Relaxed surfaces of WAl2O6 (P42/mnm)

Miller indices refer to the conventional cell with roughly a = 4.5 Å, c = 8.6 Å. A slab's termination, or an adsorbate's site, needn't be the most stable one. Unless it was free, the lattice is the bulk crystal's, which may come from another functional.

A (110) slab (16 Al, 48 O and 8 W atoms), relaxed in r2SCAN:
72
Lattice="6.3444 0 0 0 8.6042 0 0 0 28.1246" pbc="T T F"
O 0 0 7.262
O 3.172 2.8 8.097
O 3.172 5.805 8.097
W 0 0 8.964
O 1.189 4.302 9.146
W 3.172 4.302 9.064
O 5.155 4.302 9.146
O 1.265 1.472 9.208
O 5.08 1.472 9.208
O 1.265 7.132 9.208
O 5.08 7.132 9.208
Al 3.172 1.566 9.512
Al 0 2.889 9.474
Al 0 5.716 9.474
Al 3.172 7.038 9.512
O 3.172 0 10.393
O 3.172 2.968 10.606
O 3.172 5.636 10.606
O 0 0 11.187
O 0 2.919 11.26
O 0 5.685 11.26
Al 0 1.376 12.343
Al 0 7.228 12.343
O 1.922 1.42 12.436
O 4.422 1.42 12.436
Al 3.172 2.898 12.432
Al 3.172 5.706 12.432
O 1.922 7.184 12.436
O 4.422 7.184 12.436
W 3.172 0 12.539
W 0 4.302 12.648
O 1.926 4.302 12.584
O 4.418 4.302 12.584
O 0 0 13.718
O 0 2.792 13.73
O 0 5.812 13.73
O 3.172 0 14.406
O 3.172 2.792 14.394
O 3.172 5.812 14.394
O 1.246 4.302 15.541
W 3.172 4.302 15.477
O 5.098 4.302 15.541
W 0 0 15.585
O 1.25 1.42 15.689
O 5.095 1.42 15.689
Al 0 2.898 15.693
Al 0 5.706 15.693
O 1.25 7.184 15.689
O 5.095 7.184 15.689
Al 3.172 1.376 15.782
Al 3.172 7.228 15.782
O 3.172 0 16.938
O 3.172 2.919 16.865
O 3.172 5.685 16.865
O 0 2.968 17.519
O 0 5.636 17.519
O 0 0 17.731
Al 0 1.566 18.613
Al 0 7.038 18.613
Al 3.172 2.889 18.65
Al 3.172 5.716 18.65
O 1.908 1.472 18.917
O 4.437 1.472 18.917
O 1.908 7.132 18.917
O 4.437 7.132 18.917
O 1.983 4.302 18.979
O 4.361 4.302 18.979
W 0 4.302 19.061
W 3.172 0 19.161
O 0 2.8 20.027
O 0 5.805 20.027
O 3.172 0 20.863

A (101) slab (12 Al, 36 O and 6 W atoms), relaxed in r2SCAN:
54
Lattice="4.4862 0 0 0 9.7035 0 0 0 25.5959" pbc="T T F"
O 1.66 1.673 7.345
O 0.583 6.525 7.345
O 3.425 3.639 7.47
O 3.305 8.491 7.47
Al 2.363 0.144 7.942
Al 4.366 4.996 7.942
W 2.262 2.777 8.685
W 4.467 7.629 8.685
O 1.287 4.414 8.781
O 0.956 9.266 8.781
O 3.324 1.161 9.018
O 3.405 6.013 9.018
O 0.964 2.134 10
O 1.279 6.985 10
Al 0.036 0.466 10.22
O 3.203 3.623 10.189
Al 2.207 5.318 10.22
O 3.526 8.474 10.189
Al 0.012 2.989 11.414
O 0.894 4.68 11.358
Al 2.231 7.841 11.414
O 1.349 9.532 11.358
O 3.628 1.337 11.601
O 3.101 6.189 11.601
O 1.352 2.375 12.675
O 0.891 7.227 12.675
W 2.243 0.704 12.798
W 0 5.555 12.798
O 3.596 3.884 12.921
O 3.134 8.736 12.921
O 0.858 0.07 13.995
O 1.385 4.922 13.995
O 3.137 1.579 14.238
Al 2.255 3.27 14.182
O 3.592 6.431 14.238
Al 4.475 8.122 14.182
Al 4.45 0.941 15.376
O 0.96 2.636 15.407
Al 2.279 5.793 15.376
O 1.283 7.488 15.407
O 3.207 4.125 15.596
O 3.522 8.977 15.596
O 1.162 0.246 16.578
O 1.081 5.098 16.578
O 3.53 1.845 16.815
O 3.199 6.696 16.815
W 0.019 3.482 16.911
W 2.224 8.334 16.911
Al 2.123 1.263 17.654
Al 0.12 6.115 17.654
O 1.182 2.62 18.125
O 1.062 7.472 18.125
O 3.903 4.586 18.251
O 2.826 9.438 18.251

A (211) slab (24 Al, 72 O and 12 W atoms), relaxed in r2SCAN:
108
Lattice="9.7035 0 0 4.1481 9.1335 0 0 0 28.083" pbc="T T F"
O 12.666 8.335 7.248
O 3.701 4.071 7.725
O 10.19 7.81 8.199
O 4.429 1.532 8.36
O 6.557 3.097 8.383
W 11.941 8.018 8.75
Al 5.36 0.162 8.86
W 4.859 3.264 8.89
Al 2.464 4.646 8.898
O 3.075 6.292 9.015
O 7.057 0.696 9.149
O 10.468 4.671 9.28
O 5.49 5.129 9.621
O 1.841 0.705 9.766
O 13.542 8.493 9.845
Al 7.253 2.282 10.006
Al 4.609 6.732 9.998
O 3.216 3.59 10.083
O 8.003 3.899 10.318
O 8.644 8.694 10.271
O 6.343 7.248 10.378
O 5.603 2.498 10.64
Al 7.009 5.504 10.604
Al 9.921 0.88 10.743
O 11.116 7.488 10.857
O 10.474 2.665 11.017
W 9.756 4.446 10.998
O 8.774 6.081 11.023
W 6.924 9.018 11.042
O 8.273 1.397 11.251
O 3.99 6.329 11.622
Al 2.578 3.232 11.748
Al 9.515 7.777 11.688
O 3.405 1.548 11.756
O 11.38 4.947 11.797
O 1.128 0.066 12.066
O 6.477 5.177 12.28
Al 11.978 6.744 12.266
O 5.966 0.4 12.352
Al 5.077 2.13 12.372
O 4.193 3.776 12.56
O 7.8 8.094 12.553
O 9.081 4.054 12.857
O 12.61 8.397 12.994
W 7.601 0.944 13.122
O 6.769 2.656 13.109
W 4.79 5.491 13.207
O 10.321 6.963 13.198
O 1.886 2.88 13.484
Al 7.448 4.338 13.733
O 5.452 7.213 13.705
O 9.309 1.494 13.762
Al 4.617 8.901 13.813
O 3.113 5.865 13.89
O 4.517 1.688 14.193
Al 9.885 3.215 14.35
O 8.024 6.058 14.321
Al 7.16 7.785 14.27
O 2.178 0.34 14.378
O 5.744 4.673 14.599
O 7.012 0.59 14.885
W 2.84 2.061 14.876
O 10.564 4.896 14.974
W 9.732 6.608 14.961
O 8.871 8.289 15.089
O 8.252 3.498 15.226
O 3.436 3.777 15.523
O 3.978 8.592 15.53
Al 2.553 5.422 15.71
O 11.367 7.153 15.731
Al 5.355 0.808 15.817
O 1.152 2.376 15.803
O 6.502 7.487 16.017
O 5.953 2.605 16.286
Al 5.052 4.32 16.335
O 4.224 6.004 16.327
Al 11.966 8.909 16.395
O 3.64 1.223 16.461
O 9.06 6.156 16.832
W 4.853 7.668 17.041
O 8.559 1.472 17.06
W 7.577 3.107 17.085
O 6.859 4.887 17.066
O 6.217 0.064 17.226
Al 7.412 6.673 17.34
O 11.73 5.054 17.443
Al 10.324 2.049 17.479
O 1.286 0.305 17.705
O 9.33 3.653 17.765
O 12.837 7.992 17.812
O 4.413 3.963 18
Al 3.021 0.821 18.085
Al 10.08 5.271 18.077
O 7.939 8.192 18.238
O 5.788 6.847 18.317
O 2.14 2.424 18.461
O 6.865 2.881 18.803
O 10.276 6.856 18.934
O 4.555 1.26 19.068
Al 5.166 2.906 19.185
W 2.77 4.288 19.193
Al 11.973 7.391 19.223
W 9.54 8.668 19.333
O 10.776 4.455 19.7
O 3.201 6.021 19.723
O 11.291 8.876 19.884
O 3.928 3.482 20.358
O 8.815 8.351 20.835
